Relaxed crystal structures

ScPd4Ga3 (R3), relaxed in r2SCAN:
{"group": "R3", "cell": {"a": 6.942, "c": 8.852}, "sites": [["Sc", "3a", 0, 0, 0.843], ["Pd", "3a", 0, 0, 0.151], ["Pd", "9b", 0.3562, 0.4299, 0.2694], ["Ga", "9b", 0.2904, 0.9015, 0.0466]]}

Sc4PtGa3 (Amm2), relaxed in r2SCAN:
{"group": "Amm2", "cell": {"a": 8.411, "b": 3.527, "c": 10.434}, "sites": [["Pt", "2a", 0, 0, 0.417], ["Ga", "2b", 0.5, 0, 0.4199], ["Ga", "4c", 0.256, 0, 0.5748], ["Sc", "2a", 0, 0, 0.1385], ["Sc", "2b", 0.5, 0, 0.1486], ["Sc", "4c", 0.2347, 0, 0.8507]]}

YPd4Ga3 (R3), relaxed in r2SCAN:
{"group": "R3", "cell": {"a": 6.98, "c": 9.311}, "sites": [["Y", "3a", 0, 0, 0.843], ["Pd", "3a", 0, 0, 0.1512], ["Pd", "9b", 0.3433, 0.4277, 0.2658], ["Ga", "9b", 0.2853, 0.8899, 0.046]]}

YPd4Ga3 (P63/mmc), relaxed in r2SCAN:
{"group": "P6_3/mmc", "cell": {"a": 4.341, "c": 16.222}, "sites": [["Y", "2c", "1/3", "2/3", 0.25], ["Pd", "4f", "1/3", "2/3", 0.0523], ["Pd", "4e", 0, 0, 0.1549], ["Ga", "2a", 0, 0, 0], ["Ga", "4f", "2/3", "1/3", 0.1177]]}

Zr4PtGa3 (Amm2), relaxed in r2SCAN:
{"group": "Amm2", "cell": {"a": 8.072, "b": 3.678, "c": 10.357}, "sites": [["Pt", "2a", 0, 0, 0.42], ["Ga", "2b", 0.5, 0, 0.4234], ["Ga", "4c", 0.2524, 0, 0.5815], ["Zr", "2a", 0, 0, 0.1482], ["Zr", "2b", 0.5, 0, 0.1503], ["Zr", "4c", 0.246, 0, 0.8533]]}

Zr4PtGa3 (Imm2), relaxed in r2SCAN:
{"group": "Imm2", "cell": {"a": 3.78, "b": 3.98, "c": 20.544}, "sites": [["Pt", "2a", 0, 0, 0.167], ["Ga", "2a", 0, 0, 0.832], ["Ga", "2b", 0, 0.5, 0.4125], ["Ga", "2b", 0, 0.5, 0.0799], ["Zr", "2a", 0, 0, 0.3007], ["Zr", "2a", 0, 0, 0.6912], ["Zr", "2b", 0, 0.5, 0.5493], ["Zr", "2b", 0, 0.5, 0.9435]]}

CaPd4Ga3 (P63/mmc), relaxed in r2SCAN:
{"group": "P6_3/mmc", "cell": {"a": 4.331, "c": 16.453}, "sites": [["Ca", "2c", "1/3", "2/3", 0.25], ["Pd", "4f", "1/3", "2/3", 0.0513], ["Pd", "4e", 0, 0, 0.1499], ["Ga", "2a", 0, 0, 0], ["Ga", "4f", "2/3", "1/3", 0.1168]]}

ScPd4Ga3 (R3), relaxed in revTPSS:
{"group": "R3", "cell": {"a": 6.902, "c": 8.806}, "sites": [["Sc", "3a", 0, 0, 0.843], ["Pd", "3a", 0, 0, 0.1502], ["Pd", "9b", 0.3563, 0.4303, 0.2696], ["Ga", "9b", 0.2911, 0.901, 0.046]]}

Sc4PtGa3 (Amm2), relaxed in revTPSS:
{"group": "Amm2", "cell": {"a": 8.438, "b": 3.444, "c": 10.432}, "sites": [["Pt", "2a", 0, 0, 0.417], ["Ga", "2b", 0.5, 0, 0.4185], ["Ga", "4c", 0.2558, 0, 0.5717], ["Sc", "2a", 0, 0, 0.1377], ["Sc", "2b", 0.5, 0, 0.1492], ["Sc", "4c", 0.2364, 0, 0.8465]]}
